Relaxed structures from a DFT study of a free-standing (100) film of 8 cation layers cut from tetragonal (P42/nmc) HfO2; indexed on a 3.6 × 3.6 × 5.2 Å cell, with 4 H2O taken up on each face per 37 Å² cell

They can include metastable forms, forms that only their symmetry keeps from distorting, and reference structures, such as a clean host or a free molecule. Many lattices were held, and may come from another functional. Learned potentials proposed many of the starting structures, and made any amorphous part.

A film (16 H, 16 Hf and 40 O atoms), relaxed in r2SCAN+rVV10:
72
Lattice="5.1571 0 0 0 7.1306 0 0 0 32" pbc="T T F"
H 4.366 0.678 7.047
H 0.395 4.08 7.017
O 5.011 1.363 7.275
O 4.939 4.792 7.254
H 2.285 6.432 7.316
H 0.717 0.908 7.382
H 2.545 2.717 7.366
H 4.067 4.361 7.396
O 2.353 0.126 7.809
O 2.445 3.561 7.82
H 0.481 5.246 8.632
H 4.337 1.726 8.754
O 1.001 5.362 9.489
O 3.815 1.794 9.601
Hf 2.349 0.015 9.853
Hf 2.359 3.555 9.854
O 3.493 5.35 9.891
O 1.281 1.782 9.961
Hf 4.877 5.353 11.35
O 3.618 0.17 11.526
Hf 5.071 1.789 11.533
O 3.61 3.396 11.537
O 1.008 3.752 11.529
O 1.031 6.941 11.548
O 1.439 1.796 13.141
O 4.091 5.356 13.233
O 4.016 1.767 13.416
Hf 2.543 3.557 13.37
Hf 2.526 7.13 13.36
O 1.577 5.33 13.568
O 1.037 0.075 15.05
Hf 5.117 1.79 15.111
O 1.053 3.491 15.143
O 3.619 3.644 15.112
Hf 0.001 5.339 15.055
O 3.628 7.037 15.127
O 1.53 5.403 16.831
O 4.1 1.809 16.868
O 4.105 5.297 16.93
Hf 2.622 7.127 16.912
O 1.536 1.72 16.965
Hf 2.575 3.554 16.963
O 0.984 3.588 18.465
Hf 0.078 5.374 18.591
O 3.703 0.054 18.655
Hf 0.039 1.787 18.651
O 3.607 3.433 18.763
O 1.135 7.12 18.806
O 1.663 1.922 20.417
O 1.689 5.244 20.441
O 4.238 5.37 20.397
Hf 2.682 0.006 20.507
O 4.209 1.648 20.599
Hf 2.904 3.571 20.712
O 1.2 0.049 22.027
Hf 0.3 5.319 22.042
Hf 0.368 1.939 22.151
O 4.167 3.603 22.312
O 1.512 3.608 22.359
O 3.764 6.722 22.372
H 3.307 6.909 23.222
H 2.99 4.038 23.885
O 0.281 1.513 24.194
O 0.482 5.589 24.255
H 0.508 6.543 24.456
H 1.368 5.187 24.551
H 2.085 0.958 24.665
O 2.873 0.4 24.803
H 3.653 0.984 24.769
H 0.278 2.279 24.78
O 2.743 4.398 24.76
H 3.453 5.015 24.983

A film (16 H, 16 Hf and 40 O atoms), relaxed in r2SCAN+rVV10:
72
Lattice="5.1571 0 0 0 7.1306 0 0 0 32.3" pbc="T T F"
O 4.986 3.732 7.013
H 4.956 4.711 7.037
H 4.082 3.458 7.227
H 1.307 3.295 7.642
H 0.673 6.836 7.566
H 3.138 0.053 7.718
O 4.947 6.423 7.653
H 2.241 2.048 8.046
O 2.175 3.06 8.079
O 2.353 0.394 8.18
H 5.004 5.968 8.516
H 4.555 2.09 9.137
O 4.021 2.184 9.931
O 1.074 5.308 9.924
O 3.571 5.318 10.033
Hf 2.296 3.604 10.243
Hf 2.244 6.983 10.173
O 1.403 1.737 10.341
Hf 4.854 5.336 11.607
O 3.559 0.156 11.722
Hf 5.082 1.78 11.841
O 3.523 3.508 11.904
O 0.926 3.691 11.875
O 0.949 6.97 11.915
O 1.451 1.799 13.496
O 4.125 5.463 13.542
O 4.037 1.725 13.684
Hf 2.518 3.546 13.711
Hf 2.544 7.125 13.662
O 1.6 5.322 13.876
O 1.048 0.071 15.344
Hf 5.115 1.787 15.422
O 3.637 3.627 15.386
Hf 0.004 5.355 15.361
O 1.057 3.5 15.492
O 3.642 7.08 15.451
O 4.088 1.875 17.187
O 4.101 5.259 17.215
O 1.508 5.423 17.163
Hf 2.609 7.118 17.198
O 1.523 1.698 17.278
Hf 2.565 3.571 17.255
O 0.988 3.584 18.743
O 3.701 0.019 18.9
Hf 0.034 1.782 18.964
Hf 0.016 5.351 18.953
O 3.631 3.54 19.088
O 1.119 7.107 19.181
O 4.088 1.603 20.8
O 1.516 1.969 20.761
O 1.544 5.152 20.795
O 4.099 5.511 20.775
Hf 2.639 7.118 20.781
Hf 2.833 3.552 20.965
O 4.216 3.56 22.425
O 1.272 7.129 22.353
Hf 0.201 1.76 22.467
Hf 0.192 5.353 22.464
O 3.895 7.1 22.718
O 1.551 3.533 22.829
H 3.369 0.041 23.563
H 2.074 3.654 23.683
O 0.183 1.648 24.511
O 0.118 5.344 24.5
H 1.829 0.87 24.932
H 3.651 4.547 24.912
O 2.693 0.414 25.035
H 0.255 2.473 25.004
O 2.777 4.117 25.049
H 0.016 6.188 24.953
H 3.341 1.1 25.256
H 2.164 4.828 25.287

A film (16 H, 16 Hf and 40 O atoms), relaxed in r2SCAN+rVV10:
72
Lattice="5.1571 0 0 0 7.1306 0 0 0 32" pbc="T T F"
H 4.239 6.819 6.991
O 4.805 2.202 7.199
H 4.032 2.793 7.215
H 2.231 4.082 7.215
O 4.947 6.198 7.207
H 0.442 2.754 7.337
H 1.173 6.99 7.426
H 2.027 1.217 7.531
O 2.056 0.262 7.727
O 2.216 3.317 7.801
H 4.702 5.837 8.082
H 4.372 1.59 8.769
O 3.92 1.397 9.621
O 1.008 5.429 9.632
O 3.51 5.394 9.671
Hf 2.144 3.745 9.847
Hf 2.223 7.121 9.949
O 1.328 1.841 9.956
Hf 4.773 5.38 11.27
O 3.451 3.453 11.41
Hf 4.997 1.809 11.469
O 0.825 3.714 11.532
O 3.434 0.028 11.59
O 0.836 7.054 11.571
O 1.408 1.826 13.201
O 4.103 5.242 13.234
O 3.996 1.816 13.33
Hf 2.441 0.045 13.41
Hf 2.532 3.582 13.367
O 1.568 5.355 13.507
Hf 5.139 5.339 15.009
O 0.971 0.064 15.058
Hf 5.095 1.823 15.055
O 1.029 3.533 15.125
O 3.59 3.586 15.116
O 3.587 7.087 15.093
Hf 2.643 0.016 16.929
O 1.568 1.743 16.929
O 4.138 1.795 16.867
O 4.141 5.317 16.887
O 1.576 5.409 16.854
Hf 2.59 3.566 16.973
O 1.014 3.589 18.478
Hf 0.07 1.794 18.627
Hf 0.112 5.387 18.56
O 3.738 0.04 18.653
O 3.643 3.463 18.745
O 1.171 0.012 18.783
O 1.742 1.93 20.438
O 1.758 5.262 20.437
O 4.313 5.378 20.389
Hf 2.736 0.021 20.511
O 4.287 1.662 20.573
Hf 2.969 3.59 20.71
O 1.247 0.054 22.049
Hf 0.359 5.334 22.037
Hf 0.434 1.961 22.144
O 4.255 3.608 22.28
O 3.798 6.75 22.338
O 1.6 3.632 22.388
H 3.323 6.915 23.181
H 2.929 4.047 23.932
O 0.272 1.503 24.178
O 0.291 5.603 24.264
H 0.235 6.561 24.448
H 1.97 0.857 24.634
H 4.577 5.185 24.578
O 2.789 0.339 24.779
H 3.523 0.973 24.8
H 0.2 2.255 24.776
O 3.192 4.408 24.801
H 2.51 5.061 25.009

A film (16 H, 16 Hf and 40 O atoms), relaxed in r2SCAN+rVV10:
72
Lattice="5.1571 0 0 0 7.1306 0 0 0 32.2" pbc="T T F"
H 0.62 2.857 6.983
H 4.578 6.311 6.995
O 5.124 2.147 7.107
O 0.098 5.628 7.139
H 2.601 0.568 7.17
H 4.265 2.587 7.242
H 2.597 4.243 7.226
H 0.947 6.094 7.249
O 2.472 3.42 7.714
O 2.733 6.892 7.68
H 0.669 1.609 8.5
H 4.573 5.158 8.589
O 1.176 1.473 9.351
O 4.042 5.062 9.427
Hf 2.615 3.495 9.738
Hf 2.627 7.013 9.713
O 3.698 1.745 9.791
O 1.508 5.313 9.891
Hf 5.122 1.654 11.22
O 1.291 3.214 11.334
O 4.003 6.818 11.257
O 1.444 0.213 11.548
O 3.912 3.656 11.532
Hf 0.179 5.215 11.451
O 1.683 5.193 12.88
O 4.221 1.516 13.051
Hf 2.743 7.064 13.215
Hf 2.804 3.547 13.301
O 4.189 5.488 13.406
O 1.752 1.837 13.615
Hf 0.19 1.745 14.907
O 4.141 3.398 14.851
O 1.417 6.845 14.851
O 3.978 0.175 15.237
O 1.477 3.82 15.199
Hf 0 5.317 15.216
Hf 2.562 0.066 16.74
O 3.738 5.211 16.715
O 1.081 1.561 16.756
Hf 2.373 3.641 17.049
O 3.572 1.984 17.108
O 1.147 5.668 17.107
O 0.813 3.543 18.342
O 3.535 7.022 18.551
Hf 4.911 1.838 18.652
Hf 4.985 5.45 18.745
O 3.501 3.873 18.904
O 0.884 0.2 19.078
O 3.806 1.734 20.42
O 1.138 5.183 20.394
Hf 2.387 0.162 20.504
O 1.277 2.171 20.635
Hf 2.608 3.728 20.744
O 3.73 5.693 20.704
O 1.083 0.061 22.085
Hf 5.129 1.89 22.219
O 4.026 3.629 22.182
Hf 5.089 5.509 22.252
O 3.717 0.313 22.531
O 1.388 3.928 22.596
H 3.218 0.369 23.396
H 1.869 3.978 23.474
O 0.215 1.872 24.238
O 4.901 5.499 24.278
H 1.688 1.069 24.711
H 0.304 2.713 24.701
H 4.781 6.34 24.734
H 3.408 4.686 24.759
O 2.563 0.638 24.877
O 2.532 4.261 24.929
H 3.14 1.35 25.182
H 1.956 4.982 25.217
